Relaxed structures: Pm-3m Ca3BiN(110) on Fm-3m CaF2(110)

2 cells of Ca3BiN(110) on 3 of CaF2(110), with [1-10] along [1-1-2]; the film is strained by −3.6% and −3.6% in the plane and +1.7% along its normal. The learned potential PET-MAD placed the film on the substrate, for up to three pairs of terminations. DFT then relaxed up to 6 Å on each side of the interface, with the rest of the substrate held and the rest of the film rigid, and the same atoms of each slab alone.

The interface (14 Bi, 72 Ca, 60 F and 14 N atoms), relaxed in r2SCAN+rVV10:
160
Lattice="3.8374 5.4269 0 -7.6747 5.4269 0 0 0 56" pbc="T T F"
F 0.003 1.426 6.548
F -3.835 6.853 6.548
F 0.003 6.853 6.548
F -3.834 4 6.556
F 0.003 4 6.556
F -3.834 9.427 6.556
Ca -1.916 2.713 6.736
Ca -5.753 8.14 6.736
Ca -1.916 8.14 6.736
Ca -7.673 5.427 8.407
Ca -3.836 5.427 8.407
Ca 0.001 5.427 8.407
F -5.754 4.078 8.512
F -1.916 4.078 8.512
F 1.921 4.078 8.512
F -5.754 6.775 8.511
F -1.917 6.775 8.511
F 1.921 6.775 8.511
F 0.001 1.355 10.394
Ca -1.918 2.713 10.43
Ca 1.919 2.713 10.43
F -3.836 4.071 10.395
F 0.001 4.071 10.395
F -3.836 6.782 10.394
F 0.001 6.782 10.394
Ca -1.918 8.14 10.43
F -3.836 9.498 10.395
Ca 0 0 12.324
F -1.919 1.357 12.324
F -5.756 4.07 12.324
F -1.919 4.07 12.324
F 1.919 4.07 12.324
Ca -3.837 5.427 12.324
Ca 0 5.427 12.324
F -5.756 6.784 12.324
F -1.919 6.784 12.324
F 0 1.357 14.242
Ca -1.919 2.713 14.242
Ca 1.919 2.713 14.242
F -3.837 4.07 14.242
F 0 4.07 14.242
F -3.837 6.784 14.242
F 0 6.784 14.242
Ca -1.919 8.14 14.242
F -3.837 9.497 14.242
Ca 0 0 16.161
F -1.919 1.357 16.161
F -5.756 4.07 16.161
F -1.919 4.07 16.161
F 1.919 4.07 16.161
Ca -3.837 5.427 16.161
Ca 0 5.427 16.161
F -5.756 6.784 16.161
F -1.919 6.784 16.161
F 0 1.357 18.08
Ca -1.919 2.713 18.08
Ca 1.919 2.713 18.08
F -3.837 4.07 18.08
F 0 4.07 18.08
F -3.837 6.784 18.08
F 0 6.784 18.08
Ca -1.919 8.14 18.08
F -3.837 9.497 18.08
F -5.757 6.775 19.94
F -1.862 1.361 20.03
F -1.95 4.061 19.994
F 1.922 4.091 19.959
Ca -7.65 5.431 20.008
Ca -0.012 5.451 19.953
F -1.983 6.759 20.001
F -1.88 9.461 20.042
Ca -3.849 5.392 20.071
Ca 1.914 2.747 21.811
F -0.033 4.122 21.806
F -0.013 6.874 21.79
Ca -2.008 8.059 21.92
F -3.822 9.497 21.877
F 0.152 1.337 21.978
Ca -1.828 2.712 21.962
F -4.037 6.756 21.985
F -3.744 4.027 22.127
F 1.888 4.11 23.594
Ca 0.067 5.587 23.631
F -2.06 6.349 23.563
F 1.971 6.704 23.651
Ca 3.764 5.347 23.934
F -2.09 9.181 23.904
Ca -4.139 5.165 24.121
F -0.967 3.731 24.338
F -5.927 6.653 24.418
Ca 1.08 3.299 25.519
Ca -2.362 7.228 25.614
N -3.573 5.35 26.363
Ca -1.896 3.561 26.522
Ca -5.715 6.241 27
Bi 0.157 6.286 26.987
N 0.106 2.293 27.145
Bi -3.907 9.201 27.17
Ca -0.98 0.953 28.683
Ca -4.747 3.513 28.726
Ca -2.792 6.279 28.71
Ca 0.924 3.621 28.822
N -1.864 7.684 30.409
Bi -1.916 3.631 30.486
N 1.947 4.984 30.543
Bi -5.68 6.3 30.455
Ca 0.052 6.322 30.528
Ca -3.81 9.061 30.456
Ca -0.917 0.905 32.227
Ca -4.755 3.619 32.227
Ca 1.001 3.619 32.227
Ca -2.836 6.332 32.227
N 0.042 2.262 33.98
Ca -1.877 3.619 33.98
N -3.795 4.975 33.98
Ca -5.714 6.332 33.98
Bi 0.042 6.332 33.98
Bi -3.795 9.046 33.98
Ca -0.917 0.905 35.734
Ca -4.755 3.619 35.734
Ca 1.001 3.619 35.734
Ca -2.836 6.332 35.734
Bi -1.877 3.619 37.487
N 1.961 4.975 37.487
Bi -5.714 6.332 37.487
Ca 0.042 6.332 37.487
N -1.877 7.689 37.487
Ca -3.795 9.046 37.487
Ca -0.917 0.905 39.241
Ca -4.755 3.619 39.241
Ca 1.001 3.619 39.241
Ca -2.836 6.332 39.241
N 0.042 2.262 40.994
Ca -1.877 3.619 40.994
N -3.795 4.975 40.994
Ca -5.714 6.332 40.994
Bi 0.042 6.332 40.994
Bi -3.795 9.046 40.994
Ca -0.917 0.905 42.748
Ca -4.755 3.619 42.748
Ca 1.001 3.619 42.748
Ca -2.836 6.332 42.748
Bi -1.9 3.588 44.465
N 1.963 4.98 44.465
Bi -5.737 6.302 44.465
Ca 0.045 6.338 44.487
N -1.874 7.693 44.465
Ca -3.792 9.051 44.487
Ca 0.957 3.559 46.124
Ca -2.88 6.273 46.124
Ca -0.95 0.857 46.349
Ca -4.788 3.571 46.349
Bi 0 6.276 47.913
Bi -3.837 8.99 47.913
N 0.129 2.387 47.988
N -3.709 5.1 47.988
Ca -1.988 3.463 48.095
Ca -5.825 6.176 48.095
Ca 1.116 3.786 49.358
Ca -2.721 6.499 49.358

The strained slab of Pm-3m Ca3BiN(110) alone (14 Bi, 42 Ca and 14 N atoms), relaxed in r2SCAN+rVV10:
70
Lattice="3.8374 5.4269 0 -7.6747 5.4269 0 0 0 38.4" pbc="T T F"
Ca 1.123 3.828 7.333
Ca -2.715 6.541 7.332
Ca -1.997 3.484 8.603
Ca -5.835 6.198 8.604
N 0.126 2.417 8.69
N -3.711 5.13 8.69
Bi -0.012 6.293 8.765
Bi -3.849 9.006 8.765
Ca -0.968 0.869 10.34
Ca -4.805 3.583 10.34
Ca 0.944 3.575 10.553
Ca -2.893 6.288 10.553
Bi -1.915 3.6 12.187
N 1.948 4.993 12.197
Bi -5.752 6.314 12.187
Ca 0.029 6.349 12.204
N -1.889 7.707 12.197
Ca -3.809 9.062 12.204
Ca -0.934 0.917 13.94
Ca -4.771 3.631 13.94
Ca 0.985 3.631 13.94
Ca -2.852 6.344 13.94
N 0.026 2.274 15.693
Ca -1.893 3.631 15.693
N -3.812 4.987 15.693
Ca -5.73 6.344 15.693
Bi 0.026 6.344 15.693
Bi -3.812 9.058 15.693
Ca -0.934 0.917 17.447
Ca -4.771 3.631 17.447
Ca 0.985 3.631 17.447
Ca -2.852 6.344 17.447
Bi -1.893 3.631 19.2
N 1.944 4.988 19.2
Bi -5.73 6.344 19.2
Ca 0.026 6.344 19.2
N -1.893 7.701 19.2
Ca -3.812 9.058 19.2
Ca -0.934 0.917 20.953
Ca -4.771 3.631 20.953
Ca 0.985 3.631 20.953
Ca -2.852 6.344 20.953
N 0.026 2.274 22.707
Ca -1.893 3.631 22.707
N -3.812 4.987 22.707
Ca -5.73 6.344 22.707
Bi 0.026 6.344 22.707
Bi -3.812 9.058 22.707
Ca -0.934 0.917 24.46
Ca -4.771 3.631 24.46
Ca 0.985 3.631 24.46
Ca -2.852 6.344 24.46
Bi -1.916 3.6 26.178
N 1.947 4.992 26.178
Bi -5.754 6.314 26.178
Ca 0.029 6.35 26.2
N -1.89 7.705 26.178
Ca -3.809 9.063 26.2
Ca 0.94 3.571 27.837
Ca -2.897 6.285 27.837
Ca -0.967 0.869 28.062
Ca -4.804 3.583 28.062
Bi -0.016 6.288 29.626
Bi -3.854 9.002 29.626
N 0.112 2.399 29.701
N -3.725 5.112 29.701
Ca -2.004 3.475 29.808
Ca -5.842 6.188 29.808
Ca 1.099 3.798 31.071
Ca -2.738 6.511 31.071
